Relaxed surfaces of SiGeNi6Sn2 (Pmm2)

Miller indices refer to the conventional cell with roughly a = 3.9 Å, b = 5.1 Å, c = 6.7 Å. A slab's termination, or an adsorbate's site, needn't be the most stable one. Unless it was free, the lattice is the bulk crystal's, which may come from another functional.

A (010) slab (2 Ge, 12 Ni, 2 Si and 4 Sn atoms), relaxed in RPBE with the first 12 atoms held:
20
Lattice="3.9785 0 0 0 6.873 0 0 0 23.4531" pbc="T T F"
Sn 1.989 1.141 5.857
Sn 0 4.586 5.869
Ni 0 2.255 7.292
Ni 1.989 5.75 7.293
Si 0 0.013 8.524
Ni 1.989 1.103 8.524
Ge 1.989 3.427 8.524
Ni 0 4.628 8.524
Ni 0 2.257 9.794
Ni 1.989 5.748 9.792
Sn 1.989 1.141 11.159
Sn 0 4.585 11.159
Ni 0 2.251 12.461
Ni 1.989 5.762 12.478
Ni 1.989 1.174 13.762
Ni 0 4.569 13.808
Si 0 6.863 14.061
Ge 1.989 3.458 14.576
Ni 0 2.188 14.9
Ni 1.989 5.828 14.885

A (010) slab (2 Ge, 12 Ni, 2 Si and 4 Sn atoms), relaxed in RPBE with the first 12 atoms held:
20
Lattice="3.9785 0 0 0 6.873 0 0 0 23.4531" pbc="T T F"
Ni 0 2.178 6.012
Ni 1.989 5.824 6.033
Ge 1.989 3.45 6.373
Si 0 6.858 6.869
Ni 0 4.567 7.126
Ni 1.989 1.165 7.176
Ni 0 2.257 8.43
Ni 1.989 5.748 8.428
Sn 1.989 1.141 9.794
Sn 0 4.585 9.794
Ni 0 2.257 11.159
Ni 1.989 5.748 11.161
Ni 1.989 1.109 12.41
Ni 0 4.63 12.411
Si 0 0.012 12.673
Ge 1.989 3.433 12.666
Ni 0 2.255 13.662
Ni 1.989 5.761 13.653
Sn 0 4.603 15.145
Sn 1.989 1.136 15.152

A (010) slab with Cl added as an adsorbate (1 Cl, 4 Ge, 24 Ni, 4 Si and 8 Sn atoms), relaxed in RPBE with the first 24 atoms held:
41
Lattice="3.9785 6.873 0 -3.9785 6.873 0 0 0 23.4531" pbc="T T F"
Sn 0 4.586 5.869
Sn -1.989 8.014 5.857
Sn 1.989 8.014 5.857
Sn 0 11.459 5.869
Ni 0 2.255 7.292
Ni -1.989 5.75 7.293
Ni 1.989 5.75 7.293
Ni 0 9.128 7.292
Si 0 0.013 8.524
Ni 0 4.628 8.524
Si 0 6.886 8.524
Ni -1.989 7.976 8.524
Ni 1.989 7.976 8.524
Ge -1.989 10.301 8.524
Ge 1.989 10.301 8.524
Ni 0 11.501 8.524
Ni 0 2.257 9.794
Ni -1.989 5.748 9.792
Ni 1.989 5.748 9.792
Ni 0 9.13 9.794
Sn 0 4.585 11.159
Sn -1.989 8.014 11.159
Sn 1.989 8.014 11.159
Sn 0 11.458 11.159
Ni 0.005 2.262 12.536
Ni -1.983 5.753 12.473
Ni 1.988 5.751 12.549
Ni -0.01 9.139 12.452
Si -3.949 6.842 13.699
Ni 1.948 8.058 13.675
Ni -1.976 8.07 13.754
Ni -0.031 11.42 13.792
Ni 0.047 4.574 13.856
Si 0.002 6.851 14.046
Ge -1.956 3.466 14.434
Ge 1.944 3.467 14.643
Ni -2.011 5.838 14.852
Ni -0.003 9.086 14.868
Ni -0.083 1.951 15.036
Ni 2.125 5.995 15.024
Cl 3.066 7.352 16.697

A (010) slab with Cl added as an adsorbate (1 Cl, 4 Ge, 24 Ni, 4 Si and 8 Sn atoms), relaxed in RPBE with the first 24 atoms held:
41
Lattice="3.9785 6.873 0 -3.9785 6.873 0 0 0 23.4531" pbc="T T F"
Sn 0 4.586 5.869
Sn -1.989 8.014 5.857
Sn 1.989 8.014 5.857
Sn 0 11.459 5.869
Ni 0 2.255 7.292
Ni -1.989 5.75 7.293
Ni 1.989 5.75 7.293
Ni 0 9.128 7.292
Si 0 0.013 8.524
Ni 0 4.628 8.524
Si 0 6.886 8.524
Ni -1.989 7.976 8.524
Ni 1.989 7.976 8.524
Ge -1.989 10.301 8.524
Ge 1.989 10.301 8.524
Ni 0 11.501 8.524
Ni 0 2.257 9.794
Ni -1.989 5.748 9.792
Ni 1.989 5.748 9.792
Ni 0 9.13 9.794
Sn 0 4.585 11.159
Sn -1.989 8.014 11.159
Sn 1.989 8.014 11.159
Sn 0 11.458 11.159
Ni 0 9.135 12.444
Ni 0 2.273 12.516
Ni -1.959 5.754 12.543
Ni 1.959 5.754 12.543
Si 0 13.731 13.513
Ni -1.952 8.063 13.717
Ni 1.952 8.063 13.717
Ni 0 11.401 13.748
Ni 0 4.595 13.911
Si 0 6.849 14.066
Ge -1.955 3.476 14.559
Ge 1.955 3.476 14.559
Ni 0 9.08 14.864
Ni 0 1.925 14.989
Ni -2.234 5.94 14.977
Ni 2.234 5.94 14.977
Cl 0 0.045 16.546

A (010) slab with OH added as an adsorbate (4 Ge, 1 H, 24 Ni, 1 O, 4 Si and 8 Sn atoms), relaxed in RPBE with the first 24 atoms held:
42
Lattice="3.9785 6.873 0 -3.9785 6.873 0 0 0 23.4531" pbc="T T F"
Sn 0 4.586 5.869
Sn -1.989 8.014 5.857
Sn 1.989 8.014 5.857
Sn 0 11.459 5.869
Ni 0 2.255 7.292
Ni -1.989 5.75 7.293
Ni 1.989 5.75 7.293
Ni 0 9.128 7.292
Si 0 0.013 8.524
Ni 0 4.628 8.524
Si 0 6.886 8.524
Ni -1.989 7.976 8.524
Ni 1.989 7.976 8.524
Ge -1.989 10.301 8.524
Ge 1.989 10.301 8.524
Ni 0 11.501 8.524
Ni 0 2.257 9.794
Ni -1.989 5.748 9.792
Ni 1.989 5.748 9.792
Ni 0 9.13 9.794
Sn 0 4.585 11.159
Sn -1.989 8.014 11.159
Sn 1.989 8.014 11.159
Sn 0 11.458 11.159
Ni 0.004 2.225 12.466
Ni -2.052 5.742 12.461
Ni 2.043 5.735 12.507
Ni -0.011 9.186 12.455
Ni -0.028 4.708 13.795
Ni -1.916 7.983 13.8
Ni 1.879 7.99 13.778
Ni -0.005 11.461 13.762
Si 3.958 6.905 13.935
Ge 1.933 3.46 14.292
Ge -1.972 3.449 14.458
Si 0.014 6.856 14.816
Ni -0.014 2.192 14.859
Ni -2.079 5.8 14.863
Ni -0.033 9.174 14.872
Ni 2.118 5.784 14.972
O 0.773 6.477 16.428
H 0.337 5.711 16.847

A (010) slab with OH added as an adsorbate (4 Ge, 1 H, 24 Ni, 1 O, 4 Si and 8 Sn atoms), relaxed in RPBE with the first 24 atoms held:
42
Lattice="3.9785 6.873 0 -3.9785 6.873 0 0 0 23.4531" pbc="T T F"
Sn 0 4.586 5.869
Sn -1.989 8.014 5.857
Sn 1.989 8.014 5.857
Sn 0 11.459 5.869
Ni 0 2.255 7.292
Ni -1.989 5.75 7.293
Ni 1.989 5.75 7.293
Ni 0 9.128 7.292
Si 0 0.013 8.524
Ni 0 4.628 8.524
Si 0 6.886 8.524
Ni -1.989 7.976 8.524
Ni 1.989 7.976 8.524
Ge -1.989 10.301 8.524
Ge 1.989 10.301 8.524
Ni 0 11.501 8.524
Ni 0 2.257 9.794
Ni -1.989 5.748 9.792
Ni 1.989 5.748 9.792
Ni 0 9.13 9.794
Sn 0 4.585 11.159
Sn -1.989 8.014 11.159
Sn 1.989 8.014 11.159
Sn 0 11.458 11.159
Ni -0.013 2.234 12.46
Ni -1.985 5.751 12.476
Ni 1.988 5.785 12.525
Ni 0.015 9.11 12.454
Ni 1.992 8.03 13.746
Ni 0.057 4.529 13.797
Ni -1.987 8.057 13.765
Ni -0.052 11.408 13.799
Si 0 6.834 13.984
Si 0.007 13.712 13.999
Ge -1.989 3.458 14.517
Ni -0.008 2.165 14.874
Ge 1.989 3.463 14.884
Ni -1.985 5.811 14.854
Ni 0.009 9.038 14.866
Ni 1.994 5.885 14.984
O 1.982 4.666 16.573
H -1.101 11.518 16.961

A (010) slab with OH added as an adsorbate (4 Ge, 1 H, 24 Ni, 1 O, 4 Si and 8 Sn atoms), relaxed in RPBE with the first 24 atoms held:
42
Lattice="3.9785 6.873 0 -3.9785 6.873 0 0 0 23.4531" pbc="T T F"
Sn 0 4.586 5.869
Sn -1.989 8.014 5.857
Sn 1.989 8.014 5.857
Sn 0 11.459 5.869
Ni 0 2.255 7.292
Ni -1.989 5.75 7.293
Ni 1.989 5.75 7.293
Ni 0 9.128 7.292
Si 0 0.013 8.524
Ni 0 4.628 8.524
Si 0 6.886 8.524
Ni -1.989 7.976 8.524
Ni 1.989 7.976 8.524
Ge -1.989 10.301 8.524
Ge 1.989 10.301 8.524
Ni 0 11.501 8.524
Ni 0 2.257 9.794
Ni -1.989 5.748 9.792
Ni 1.989 5.748 9.792
Ni 0 9.13 9.794
Sn 0 4.585 11.159
Sn -1.989 8.014 11.159
Sn 1.989 8.014 11.159
Sn 0 11.458 11.159
Ni 0 2.304 12.436
Ni -1.931 5.739 12.484
Ni 1.931 5.739 12.484
Ni 0 9.11 12.484
Ni 0 4.569 13.733
Ni -2.096 7.963 13.805
Ni 2.096 7.963 13.805
Ni 0 11.618 13.816
Si 0 6.9 13.941
Ge -1.934 10.312 14.339
Ge 1.934 10.312 14.339
Ni 0 2.32 14.844
Ni -1.862 5.77 14.892
Ni 1.862 5.77 14.892
Ni 0 9.042 14.878
Si 0 13.731 14.942
O 0 13.425 16.659
H 0 0.474 17.219

A (010) slab (4 Ge, 24 Ni, 4 Si and 8 Sn atoms), relaxed in RPBE with the first 24 atoms held:
40
Lattice="3.9785 6.873 0 -3.9785 6.873 0 0 0 23.4531" pbc="T T F"
Sn 0 4.586 5.869
Sn -1.989 8.014 5.857
Sn 1.989 8.014 5.857
Sn 0 11.459 5.869
Ni 0 2.255 7.292
Ni -1.989 5.75 7.293
Ni 1.989 5.75 7.293
Ni 0 9.128 7.292
Si 0 0.013 8.524
Ni 0 4.628 8.524
Si 0 6.886 8.524
Ni -1.989 7.976 8.524
Ni 1.989 7.976 8.524
Ge -1.989 10.301 8.524
Ge 1.989 10.301 8.524
Ni 0 11.501 8.524
Ni 0 2.257 9.794
Ni -1.989 5.748 9.792
Ni 1.989 5.748 9.792
Ni 0 9.13 9.794
Sn 0 4.585 11.159
Sn -1.989 8.014 11.159
Sn 1.989 8.014 11.159
Sn 0 11.458 11.159
Ni 0.001 2.25 12.462
Ni -1.99 5.763 12.48
Ni 1.99 5.762 12.48
Ni -0.001 9.125 12.462
Ni -0.002 4.568 13.807
Ni -1.988 8.045 13.76
Ni 1.988 8.047 13.761
Ni 0.002 11.439 13.807
Si 0 6.86 14.064
Si 0 13.734 14.054
Ge -1.989 3.457 14.575
Ge 1.989 3.457 14.561
Ni 0.001 2.186 14.9
Ni -1.99 5.828 14.887
Ni 1.991 5.828 14.886
Ni 0 9.061 14.9
